Relaxed structures: Cmc21 Ge2ON2(110) on P41212 SiO2(101)

3 cells of Ge2ON2(110) on 2 of SiO2(101), with [001] along [010]; the film is strained by +3.1% and −3.0% in the plane and −0.6% along its normal. The learned potential PET-MAD placed the film on the substrate, for up to three pairs of terminations. DFT then relaxed up to 6 Å on each side of the interface, with the rest of the substrate held and the rest of the film rigid, and the same atoms of each slab alone.

The interface (48 Ge, 48 N, 104 O and 40 Si atoms), relaxed in r2SCAN+rVV10:
240
Lattice="4.9536 0 0 0 16.9154 0 0 0 51.84" pbc="T T F"
O 3.907 5.023 6.686
O 3.907 13.48 6.686
O 3.921 7.579 7.84
O 3.921 16.037 7.84
Si 4.208 5.911 7.902
Si 4.208 14.369 7.902
O 0.823 5.942 8.442
O 0.823 14.4 8.442
O 2.117 0.856 8.652
O 4.556 1.629 8.652
O 2.117 9.314 8.652
O 4.556 10.087 8.652
Si 1.109 2.041 8.759
Si 1.109 10.499 8.759
Si 3.637 0.254 8.888
Si 3.637 8.712 8.888
O 1.571 3.469 9.104
O 1.571 11.927 9.104
O 3.326 5.465 9.263
O 3.326 13.923 9.263
Si 1.78 5.123 9.396
Si 1.78 13.581 9.396
O 3.789 8.297 10.43
O 3.789 16.755 10.43
O 1.321 5.317 10.921
O 1.321 13.775 10.921
Si 3.987 0.318 11.968
O 3.653 1.9 11.97
Si 3.987 8.776 11.968
O 3.653 10.358 11.97
O 0.569 0.077 12.399
Si 0.964 4.868 12.41
O 0.569 8.535 12.399
Si 0.964 13.326 12.41
O 4.385 4.381 12.503
O 4.385 12.838 12.503
O 1.908 3.646 12.876
O 1.908 12.104 12.876
Si 3.441 3.158 12.969
O 3.046 7.95 12.98
Si 3.441 11.616 12.969
O 3.046 16.408 12.98
O 1.174 6.131 13.389
Si 1.513 7.708 13.414
O 1.174 14.589 13.389
Si 1.513 16.166 13.414
O 3.779 2.687 14.475
O 3.779 11.144 14.475
O 1.302 8.242 14.92
O 1.302 16.699 14.92
Si 3.989 3.22 15.981
O 3.651 4.797 16.005
Si 3.989 11.678 15.981
O 3.651 13.255 16.005
O 0.569 2.978 16.415
Si 0.964 7.77 16.425
O 0.569 11.436 16.415
Si 0.964 16.227 16.425
O 4.385 7.282 16.518
O 4.385 15.74 16.518
O 1.908 6.547 16.891
O 1.908 15.005 16.891
O 3.046 2.393 16.995
Si 3.441 6.06 16.985
O 3.046 10.851 16.995
Si 3.441 14.517 16.985
O 1.174 0.575 17.404
Si 1.513 2.152 17.429
O 1.174 9.033 17.404
Si 1.513 10.61 17.429
O 3.779 5.588 18.49
O 3.779 14.046 18.49
O 1.302 2.685 18.935
O 1.302 11.143 18.935
Si 3.989 6.121 19.996
O 3.651 7.698 20.02
Si 3.989 14.579 19.996
O 3.651 16.156 20.02
Si 0.964 2.213 20.44
O 0.569 5.88 20.43
Si 0.964 10.671 20.44
O 0.569 14.337 20.43
O 4.385 1.726 20.533
O 4.385 10.183 20.533
O 1.908 0.991 20.906
O 1.908 9.449 20.906
Si 3.441 0.503 21
O 3.046 5.295 21.01
Si 3.441 8.961 21
O 3.046 13.752 21.01
O 1.167 3.478 21.425
Si 1.517 5.054 21.448
O 1.181 11.913 21.387
Si 1.511 13.475 21.462
O 3.775 8.457 22.461
O 3.744 0.362 22.593
O 1.388 5.578 22.969
O 1.309 13.699 23.041
O 1.027 8.324 23.767
Si 4.44 8.803 23.863
Si 4.177 0.689 24.135
O 0.753 0.158 24.211
O 4.289 10.359 24.236
Si 1.125 5.208 24.509
Si 1.379 13.233 24.61
O 4.052 2.24 24.723
O 4.528 4.8 24.655
O 3.551 7.933 24.912
O 2.035 3.949 24.993
O 2.451 12.082 25.029
Si 1.937 7.987 25.076
O 3.2 16.76 25.08
O 4.93 12.665 25.177
O 1.705 14.655 25.246
Si 3.591 3.675 25.346
Si 1.689 16.264 25.282
Si 3.893 11.44 25.387
O 1.503 6.466 25.479
O 1.632 9.302 25.974
O 1.035 16.543 26.71
N 4.016 10.566 26.938
N 3.718 3.998 27.082
Ge 0.593 9.628 27.334
N 3.674 15.135 27.716
O 0.662 7.914 27.775
O 1.172 13.563 27.751
Ge 0.47 15.208 27.771
O 1.029 2.117 27.905
Ge 0.124 3.542 28.186
Ge 2.893 4.916 28.493
N 1.367 10.782 28.505
N 1.126 5.032 28.559
Ge 3.151 10.714 28.603
Ge 0.442 6.717 29.001
Ge 0.648 12.425 28.976
Ge 3.085 15.979 29.131
Ge 0.646 0.853 29.172
N 3.628 6.419 29.228
N 1.266 16.107 29.237
N 3.797 0.8 29.385
N 3.846 12.202 29.37
O 3.568 9.226 29.545
O 3.747 3.603 29.6
Ge 3.006 7.765 30.383
Ge 3.1 2.039 30.471
N 1.23 7.411 30.502
N 1.3 1.912 30.557
N 1.327 13.023 30.554
Ge 3.102 13.358 30.6
O 3.521 15.056 30.601
N 3.794 1.937 32.139
N 3.756 7.541 32.08
Ge 0.589 1.495 32.192
Ge 0.589 7.133 32.192
Ge 0.589 12.772 32.192
N 3.755 12.939 32.251
O 1.05 5.477 32.589
O 1.05 11.116 32.589
O 1.05 16.754 32.589
N 1.289 2.669 33.422
N 1.289 8.307 33.422
N 1.289 13.946 33.422
Ge 3.066 2.483 33.722
Ge 3.066 8.122 33.722
Ge 3.066 13.761 33.722
Ge 0.589 4.317 33.839
Ge 0.589 9.956 33.839
Ge 0.589 15.594 33.839
N 3.767 4.13 34.14
N 3.767 9.769 34.14
N 3.767 15.408 34.14
O 3.523 1.323 34.972
O 3.523 6.962 34.972
O 3.523 12.601 34.972
N 1.29 4.96 35.401
Ge 3.064 5.306 35.368
N 1.29 10.599 35.401
Ge 3.064 10.944 35.368
N 1.29 16.237 35.401
Ge 3.064 16.582 35.368
N 3.768 4.956 37.019
N 3.768 10.595 37.019
N 3.768 16.233 37.019
Ge 0.589 4.61 37.052
Ge 0.589 10.249 37.052
Ge 0.589 15.887 37.052
O 1.05 2.954 37.449
O 1.05 8.592 37.449
O 1.05 14.231 37.449
N 1.289 0.146 38.282
N 1.289 5.784 38.282
N 1.289 11.423 38.282
Ge 3.066 5.599 38.582
Ge 3.066 11.237 38.582
Ge 3.066 16.876 38.582
Ge 0.589 1.794 38.699
Ge 0.589 7.433 38.699
Ge 0.589 13.071 38.699
N 3.767 1.607 39
N 3.767 7.246 39
N 3.767 12.884 39
O 3.523 4.439 39.832
O 3.523 10.078 39.832
O 3.523 15.716 39.832
Ge 3.064 2.783 40.228
Ge 3.064 8.421 40.228
Ge 3.064 14.059 40.228
N 1.29 2.437 40.261
N 1.29 8.076 40.261
N 1.29 13.714 40.261
Ge 0.591 2.067 41.905
N 3.768 2.425 41.878
Ge 0.591 7.705 41.905
N 3.768 8.064 41.878
Ge 0.591 13.344 41.905
N 3.768 13.702 41.878
O 0.98 0.384 42.241
O 0.98 6.022 42.241
O 0.98 11.661 42.241
N 1.29 3.244 43.139
N 1.29 8.883 43.139
N 1.29 14.521 43.139
Ge 3.067 3.1 43.417
Ge 3.067 8.738 43.417
Ge 3.067 14.377 43.417
Ge 0.623 4.91 43.606
Ge 0.623 10.548 43.606
Ge 0.623 16.187 43.606
N 3.788 4.72 43.843
N 3.788 10.359 43.843
N 3.788 15.997 43.843
Ge 2.866 0.347 44.703
O 3.57 1.933 44.683
Ge 2.866 5.986 44.703
O 3.57 7.571 44.683
Ge 2.866 11.624 44.703
O 3.57 13.21 44.683
N 1.244 5.626 45.137
N 1.244 11.265 45.137
N 1.244 16.903 45.137

The strained slab of Cmc21 Ge2ON2(110) alone (48 Ge, 48 N and 24 O atoms), relaxed in r2SCAN+rVV10:
120
Lattice="4.9536 0 0 0 16.9154 0 0 0 32" pbc="T T F"
N 3.716 4.251 7.072
N 3.717 9.889 7.072
N 3.716 15.528 7.072
O 1.125 2.322 7.536
Ge 0.389 3.894 7.506
O 1.125 7.96 7.536
Ge 0.389 9.532 7.505
O 1.125 13.599 7.536
Ge 0.389 15.171 7.505
N 1.318 5.173 8.355
N 1.318 10.812 8.355
N 1.318 16.45 8.355
Ge 3.104 4.981 8.598
Ge 3.104 10.619 8.598
Ge 3.104 16.258 8.598
Ge 0.598 1.152 8.788
Ge 0.598 6.791 8.788
Ge 0.598 12.429 8.788
N 3.775 1.008 9.067
N 3.776 6.646 9.067
N 3.775 12.285 9.067
O 3.459 3.872 9.966
O 3.459 9.51 9.966
O 3.459 15.149 9.966
N 1.296 1.826 10.327
Ge 3.074 2.186 10.3
N 1.296 7.464 10.327
Ge 3.075 7.825 10.3
N 1.296 13.103 10.327
Ge 3.075 13.463 10.3
N 3.772 1.82 11.949
N 3.772 7.458 11.949
N 3.772 13.097 11.949
Ge 0.593 1.478 11.978
Ge 0.593 7.117 11.978
Ge 0.593 12.755 11.978
O 1.054 5.46 12.376
O 1.054 11.099 12.376
O 1.054 16.737 12.376
N 1.294 2.652 13.209
N 1.294 8.291 13.209
N 1.294 13.929 13.209
Ge 3.07 2.467 13.508
Ge 3.07 8.105 13.508
Ge 3.07 13.744 13.508
Ge 0.594 4.3 13.625
Ge 0.594 9.939 13.625
Ge 0.594 15.577 13.625
N 3.771 4.114 13.927
N 3.771 9.752 13.927
N 3.771 15.391 13.927
O 3.528 1.307 14.759
O 3.528 6.945 14.759
O 3.528 12.584 14.759
N 1.294 4.944 15.188
Ge 3.068 5.289 15.154
N 1.294 10.582 15.188
Ge 3.068 10.927 15.154
N 1.294 16.221 15.188
Ge 3.068 16.566 15.154
Ge 0.593 4.594 16.838
N 3.772 4.939 16.805
Ge 0.593 10.232 16.838
N 3.772 10.578 16.805
Ge 0.593 15.87 16.838
N 3.772 16.216 16.805
O 1.054 2.937 17.235
O 1.054 8.576 17.235
O 1.054 14.214 17.235
N 1.294 0.129 18.068
N 1.294 5.768 18.068
N 1.294 11.406 18.068
Ge 3.07 5.582 18.368
Ge 3.07 11.221 18.368
Ge 3.07 16.859 18.368
Ge 0.594 1.777 18.485
Ge 0.594 7.416 18.485
Ge 0.594 13.054 18.485
N 3.771 1.591 18.786
N 3.771 7.229 18.786
N 3.771 12.868 18.786
O 3.528 4.422 19.619
O 3.528 10.061 19.619
O 3.528 15.699 19.619
N 1.294 2.421 20.047
Ge 3.068 2.766 20.014
N 1.294 8.059 20.047
Ge 3.068 8.404 20.014
N 1.294 13.697 20.047
Ge 3.068 14.043 20.014
Ge 0.595 2.05 21.691
N 3.772 2.409 21.665
Ge 0.595 7.689 21.691
N 3.772 8.047 21.665
Ge 0.595 13.327 21.691
N 3.772 13.685 21.665
O 0.984 0.367 22.028
O 0.984 6.005 22.028
O 0.984 11.644 22.028
N 1.294 3.228 22.925
N 1.294 8.866 22.925
N 1.294 14.504 22.925
Ge 3.072 3.083 23.203
Ge 3.072 8.722 23.203
Ge 3.072 14.36 23.203
Ge 0.627 4.893 23.393
Ge 0.627 10.531 23.393
Ge 0.627 16.17 23.393
N 3.792 4.704 23.629
N 3.792 10.342 23.629
N 3.792 15.98 23.629
Ge 2.87 0.331 24.489
O 3.575 1.916 24.469
Ge 2.87 5.969 24.489
O 3.575 7.554 24.469
Ge 2.87 11.607 24.489
O 3.575 13.193 24.469
N 1.248 5.609 24.924
N 1.248 11.248 24.924
N 1.248 16.886 24.924
